Relaxed structures: I41/amd WB(001) on R3m MoS2(0001)

7 cells of WB(001) on 8 of MoS2(0001), with [010] along [1-210]; the film is strained by +1.7% and +0.7% in the plane and −0.8% along its normal. The learned potential PET-MAD placed the film on the substrate, for up to three pairs of terminations. DFT then relaxed up to 6 Å on each side of the interface, with the rest of the substrate held and the rest of the film rigid, and the same atoms of each slab alone.

The interface (42 B, 32 Mo, 64 S and 42 W atoms), relaxed in r2SCAN+rVV10:
180
Lattice="3.1776 0 0 0 22.0148 0 0 0 50.4" pbc="T T F"
S 1.587 0.926 7.551
S 3.175 3.678 7.551
S 1.587 6.43 7.551
S 3.175 9.182 7.551
S 1.587 11.934 7.551
S 3.175 14.686 7.551
S 1.587 17.438 7.551
S 3.175 20.189 7.551
Mo 3.175 0.009 9.105
Mo 1.586 2.76 9.105
Mo 3.175 5.512 9.105
Mo 1.586 8.264 9.105
Mo 3.175 11.016 9.105
Mo 1.586 13.768 9.105
Mo 3.175 16.52 9.105
Mo 1.586 19.271 9.105
S 1.587 0.927 10.659
S 3.176 3.679 10.659
S 1.587 6.431 10.659
S 3.176 9.183 10.659
S 1.587 11.935 10.659
S 3.176 14.687 10.659
S 1.587 17.439 10.659
S 3.176 20.19 10.659
S 0 0 13.694
S 1.589 2.752 13.694
S 0 5.504 13.694
S 1.589 8.255 13.694
S 0 11.007 13.694
S 1.589 13.759 13.694
S 0 16.511 13.694
S 1.589 19.263 13.694
Mo 0 1.835 15.248
Mo 1.589 4.586 15.248
Mo 0 7.338 15.248
Mo 1.589 10.09 15.248
Mo 0 12.842 15.248
Mo 1.589 15.594 15.248
Mo 0 18.346 15.248
Mo 1.589 21.098 15.248
S 0 0 16.804
S 1.589 2.752 16.804
S 0 5.504 16.804
S 1.589 8.255 16.804
S 0 11.007 16.804
S 1.589 13.759 16.804
S 0 16.511 16.804
S 1.589 19.263 16.804
S 0 1.835 19.897
S 1.589 4.586 19.897
S 0 7.338 19.897
S 1.589 10.09 19.897
S 0 12.842 19.897
S 1.589 15.594 19.897
S 0 18.346 19.897
S 1.589 21.098 19.897
Mo 1.589 0.917 21.451
Mo 0 3.669 21.451
Mo 1.589 6.421 21.451
Mo 0 9.173 21.451
Mo 1.589 11.925 21.451
Mo 0 14.676 21.451
Mo 1.589 17.428 21.451
Mo 0 20.18 21.451
S 0 1.835 23.006
S 1.589 4.586 23.006
S 0 7.338 23.006
S 1.589 10.09 23.006
S 0 12.842 23.006
S 1.589 15.594 23.006
S 0 18.346 23.006
S 1.589 21.098 23.006
S 3.174 3.705 25.79
S 1.594 0.846 25.93
S 1.599 6.54 25.953
S 3.146 9.249 26.279
S 3.148 20.106 26.267
S 1.69 11.943 26.505
S 1.694 17.433 26.494
S 3.146 14.693 26.558
Mo 1.584 2.783 27.34
Mo 0.018 5.487 27.411
Mo 3.175 0.078 27.577
Mo 1.537 8.184 27.728
Mo 1.565 19.384 27.916
Mo 0.113 10.919 27.994
Mo 1.545 13.745 28.088
Mo 0.117 16.573 28.067
S 3.169 3.647 28.898
S 1.611 1.117 29.026
S 1.614 6.214 29.046
S 3.081 8.909 29.409
S 3.065 20.504 29.404
S 1.779 11.798 29.585
S 3.061 14.714 29.63
S 1.794 17.63 29.577
B 0.895 0.57 31.735
B 0.908 3.728 31.738
B 0.9 6.884 31.735
B 0.889 10.051 31.759
B 0.87 13.178 31.8
B 0.87 16.29 31.797
B 0.889 19.416 31.762
W 2.577 8.482 31.988
W 2.364 17.846 32.049
W 2.559 20.984 31.991
W 2.468 2.142 32.114
W 2.455 5.312 32.113
W 2.356 11.623 32.051
W 2.564 14.735 32.072
W 0.885 0.549 33.967
W 0.889 3.724 33.971
W 0.886 6.896 33.969
W 0.885 10.004 33.972
W 0.878 13.154 34.003
W 0.881 16.294 34.001
W 0.885 19.447 33.971
B 2.475 2.135 34.592
B 2.473 5.311 34.593
B 2.478 8.451 34.605
B 2.465 11.58 34.614
B 2.474 14.727 34.632
B 2.466 17.875 34.613
B 2.477 21.006 34.603
B 2.475 0.568 35.67
B 2.473 3.722 35.675
B 2.476 6.874 35.671
B 2.472 10.009 35.672
B 2.47 13.152 35.694
B 2.47 16.303 35.693
B 2.472 19.446 35.672
W 0.885 2.145 36.365
W 0.885 5.297 36.365
W 0.884 8.442 36.378
W 0.883 11.576 36.38
W 0.881 14.728 36.389
W 0.883 17.88 36.38
W 0.884 21.015 36.376
W 2.472 0.576 38.127
W 2.472 3.721 38.127
W 2.472 6.866 38.127
W 2.472 10.011 38.127
W 2.472 13.156 38.127
W 2.472 16.301 38.127
W 2.472 19.446 38.127
B 0.884 2.149 38.808
B 0.884 5.294 38.808
B 0.884 8.439 38.808
B 0.884 11.583 38.808
B 0.884 14.728 38.808
B 0.884 17.873 38.808
B 0.884 21.018 38.808
B 2.473 2.148 39.897
B 2.473 5.293 39.897
B 2.473 8.438 39.897
B 2.473 11.583 39.897
B 2.473 14.728 39.897
B 2.473 17.873 39.897
B 2.473 21.018 39.897
W 0.886 0.575 40.519
W 0.886 3.72 40.519
W 0.886 6.865 40.519
W 0.886 10.01 40.519
W 0.886 13.155 40.519
W 0.886 16.3 40.519
W 0.886 19.445 40.519
W 2.473 2.146 42.325
W 2.473 5.291 42.325
W 2.473 8.436 42.325
W 2.473 11.581 42.325
W 2.473 14.726 42.325
W 2.473 17.871 42.325
W 2.473 21.016 42.325
B 0.885 0.576 42.806
B 0.885 3.721 42.806
B 0.885 6.866 42.806
B 0.885 10.011 42.806
B 0.885 13.156 42.806
B 0.885 16.3 42.806
B 0.885 19.445 42.806

The strained slab of I41/amd WB(001) alone (42 B and 42 W atoms), relaxed in r2SCAN+rVV10:
84
Lattice="3.1776 0 0 0 22.0148 0 0 0 25.6" pbc="T T F"
B 0.875 0.585 7.266
B 0.875 3.729 7.266
B 0.875 6.874 7.266
B 0.875 10.019 7.266
B 0.875 13.164 7.266
B 0.875 16.309 7.266
B 0.875 19.454 7.266
W 2.464 2.157 7.708
W 2.464 5.302 7.708
W 2.464 8.447 7.708
W 2.464 11.592 7.708
W 2.464 14.737 7.708
W 2.464 17.882 7.708
W 2.464 21.027 7.708
W 0.875 0.585 9.528
W 0.875 3.729 9.528
W 0.875 6.874 9.528
W 0.875 10.019 9.528
W 0.875 13.164 9.528
W 0.875 16.309 9.528
W 0.875 19.454 9.528
B 2.464 2.157 10.17
B 2.464 5.302 10.17
B 2.464 8.447 10.171
B 2.464 11.592 10.17
B 2.464 14.737 10.17
B 2.464 17.882 10.17
B 2.464 21.027 10.17
B 2.464 0.585 11.239
B 2.464 3.729 11.239
B 2.464 6.874 11.239
B 2.464 10.019 11.239
B 2.464 13.164 11.239
B 2.464 16.309 11.239
B 2.464 19.454 11.239
W 0.875 2.157 11.92
W 0.875 5.302 11.92
W 0.875 8.447 11.92
W 0.875 11.592 11.92
W 0.875 14.737 11.92
W 0.875 17.882 11.92
W 0.875 21.027 11.92
W 2.464 0.585 13.678
W 2.464 3.73 13.678
W 2.464 6.874 13.678
W 2.464 10.019 13.678
W 2.464 13.165 13.678
W 2.464 16.309 13.678
W 2.464 19.454 13.678
B 0.876 2.157 14.359
B 0.876 5.302 14.359
B 0.876 8.447 14.359
B 0.876 11.592 14.359
B 0.876 14.737 14.359
B 0.876 17.882 14.359
B 0.876 21.027 14.359
B 2.465 2.157 15.449
B 2.465 5.302 15.449
B 2.465 8.447 15.449
B 2.465 11.591 15.449
B 2.465 14.736 15.449
B 2.465 17.881 15.449
B 2.465 21.026 15.449
W 0.878 0.584 16.071
W 0.878 3.729 16.071
W 0.878 6.873 16.071
W 0.878 10.018 16.071
W 0.878 13.164 16.071
W 0.878 16.308 16.071
W 0.878 19.453 16.071
W 2.465 2.155 17.876
W 2.465 5.299 17.876
W 2.465 8.444 17.876
W 2.465 11.589 17.876
W 2.465 14.734 17.876
W 2.465 17.879 17.876
W 2.465 21.024 17.876
B 0.877 0.584 18.358
B 0.877 3.729 18.358
B 0.877 6.874 18.358
B 0.877 10.019 18.358
B 0.877 13.164 18.358
B 0.877 16.309 18.358
B 0.877 19.454 18.358
